Relaxed point defects in KCuZnTiSe3S (Ama2)

Each is one defect in a periodic cell, named by the atoms that it adds and removes. Nearby atoms may have rearranged, and its site needn't be the most stable one. Unless it was free, the lattice is the bulk crystal's, which may come from another functional.

P in place of one S atom (Cu6K6PS5Se18Ti6Zn6, charge -1), relaxed in r2SCAN:
48
Lattice="7.7782 0 -5.7887 7.7782 -9.2235 2.8944 -7.7782 -9.2235 -2.8944" pbc="T T T"
Cu 0.005 -9.239 -8.577
Zn 5.831 -11.142 -5.801
Ti 5.836 -2.047 -5.822
Zn 1.963 -7.21 -5.746
Se 3.884 -16.424 -4.376
Se 7.782 -16.411 -4.415
S 5.742 -12.991 -4.369
Se 7.795 -2.077 -4.424
Se 3.908 -2.044 -4.386
K 9.88 -12.805 -4.292
K 2.035 -12.733 -4.254
Se -5.834 -9.26 -4.258
Se 1.945 -9.246 -4.263
K 5.432 -5.708 -4.337
S 9.821 -5.486 -4.346
P 1.974 -5.385 -4.319
Se 9.722 -9.258 -4.235
Se -1.92 -9.209 -4.243
Se 5.825 -9.224 -4.245
Zn 1.919 -16.548 -2.902
Ti -1.923 -11.262 -2.932
Ti 5.796 -11.272 -2.926
Ti 1.956 -7.168 -2.934
Ti 9.73 -7.206 -2.92
Zn 5.872 -1.895 -2.912
Cu -3.88 -9.233 -2.808
Cu 0.02 -9.218 -2.761
Cu 3.875 -9.223 -2.782
Cu 7.767 -9.243 -2.784
Cu 11.673 -9.231 -2.786
S 1.893 -14.701 -1.479
Se -3.881 -11.285 -1.528
Se 0.004 -11.279 -1.49
Se 3.859 -11.265 -1.497
Se 7.746 -11.301 -1.51
Se -3.891 -7.177 -1.543
Se -0.001 -7.173 -1.458
Se 3.927 -7.184 -1.472
Se 7.771 -7.179 -1.523
S -2.015 -3.763 -1.472
S 5.854 -3.752 -1.484
K -2.169 -14.939 -1.423
K 6.314 -14.889 -1.377
K 2.118 -3.595 -1.441
Ti 1.937 -16.425 -0.042
Zn 5.806 -11.141 -0.012
Zn 1.966 -7.334 -0.02
Se 5.838 -9.219 1.539

P in place of one S atom (Cu6K6PS5Se18Ti6Zn6, charge +1), relaxed in r2SCAN:
48
Lattice="7.7782 0 -5.7887 7.7782 -9.2235 2.8944 -7.7782 -9.2235 -2.8944" pbc="T T T"
Cu 0.112 -9.217 -8.286
Zn 2.421 -7.775 -5.765
Ti 5.889 -1.997 -5.771
Zn 5.781 -11.141 -5.749
P 1.198 -5.884 -5.113
Se 3.899 -16.371 -4.386
K 9.824 -12.575 -4.402
S 9.726 -5.46 -4.429
Se 3.879 -2.06 -4.444
Se 5.857 -9.154 -4.264
Se 9.798 -9.175 -4.305
K 6.282 -5.635 -4.328
Se 7.792 -2.123 -4.291
K 2.215 -12.862 -4.228
S 5.641 -12.918 -4.232
Se 1.938 -9.522 -4.157
Se -1.933 -9.34 -4.233
Se -5.872 -9.183 -4.154
Se 7.955 -16.271 -4.129
Ti 1.61 -7.328 -3.167
Ti 9.755 -7.161 -2.951
Zn 1.948 -16.493 -2.884
Ti -2.003 -11.392 -2.911
Ti 5.814 -11.151 -2.855
Zn 5.771 -2.015 -2.879
Cu -3.877 -9.32 -2.807
Cu 7.841 -9.189 -2.84
Cu 11.71 -9.191 -2.781
Cu 3.905 -9.045 -2.811
Cu -0.044 -9.459 -2.694
Se 3.611 -6.828 -1.9
Se -3.679 -7.286 -1.559
Se -0.073 -11.499 -1.456
Se -3.939 -11.331 -1.473
Se 7.836 -11.217 -1.534
Se -0.128 -7.352 -1.526
Se 7.816 -7.147 -1.518
S 5.673 -3.863 -1.468
S -1.837 -3.644 -1.489
K -2.362 -14.834 -1.435
K 5.645 -14.805 -1.353
S 2.161 -14.674 -1.405
K 2.025 -3.453 -1.35
Se 3.958 -10.985 -1.341
Zn 1.914 -7.27 -0.138
Ti 2.077 -16.37 0.032
Zn 5.99 -10.95 0.046
Se 5.987 -9.087 1.724

P in place of one S atom (Cu6K6PS5Se18Ti6Zn6, atomic moments summing to 0.6 μB), loosely relaxed in r2SCAN:
48
Lattice="7.7782 0 -5.7887 7.7782 -9.2235 2.8944 -7.7782 -9.2235 -2.8944" pbc="T T T"
Cu 0.005 -9.247 -8.542
Zn 5.821 -11.152 -5.804
Zn 1.955 -7.196 -5.756
Ti 5.844 -2.068 -5.816
Se 3.878 -16.457 -4.37
Se 7.776 -16.408 -4.389
S 5.719 -12.997 -4.369
K 9.934 -12.755 -4.384
Se 3.901 -2.084 -4.393
Se 7.787 -2.086 -4.395
K 2.031 -12.733 -4.266
Se 1.947 -9.22 -4.265
Se 9.728 -9.24 -4.264
K 5.63 -5.706 -4.337
S 9.817 -5.475 -4.34
P 1.963 -5.342 -4.338
Se -5.844 -9.25 -4.233
Se -1.936 -9.216 -4.243
Se 5.84 -9.236 -4.25
Zn 1.91 -16.555 -2.899
Ti -1.946 -11.268 -2.923
Ti 5.804 -11.284 -2.929
Ti 1.952 -7.18 -2.922
Ti 9.733 -7.206 -2.919
Zn 5.852 -1.913 -2.901
Cu 7.788 -9.267 -2.794
Cu 11.661 -9.265 -2.782
Cu -3.887 -9.211 -2.783
Cu 0.007 -9.236 -2.78
Cu 3.893 -9.229 -2.798
S 1.876 -14.703 -1.484
Se -3.898 -11.264 -1.514
Se -0.006 -11.281 -1.497
Se 7.765 -11.325 -1.526
Se 3.879 -11.25 -1.486
Se 0.008 -7.18 -1.497
Se 3.909 -7.177 -1.513
Se 7.77 -7.205 -1.531
Se -3.895 -7.145 -1.534
S -1.973 -3.77 -1.482
S 5.808 -3.761 -1.466
K -2.08 -14.934 -1.375
K 6.096 -14.92 -1.43
K 2.112 -3.528 -1.376
Ti 1.924 -16.411 -0.034
Zn 5.843 -11.136 -0.012
Zn 1.965 -7.296 -0.01
Se 5.842 -9.232 1.563
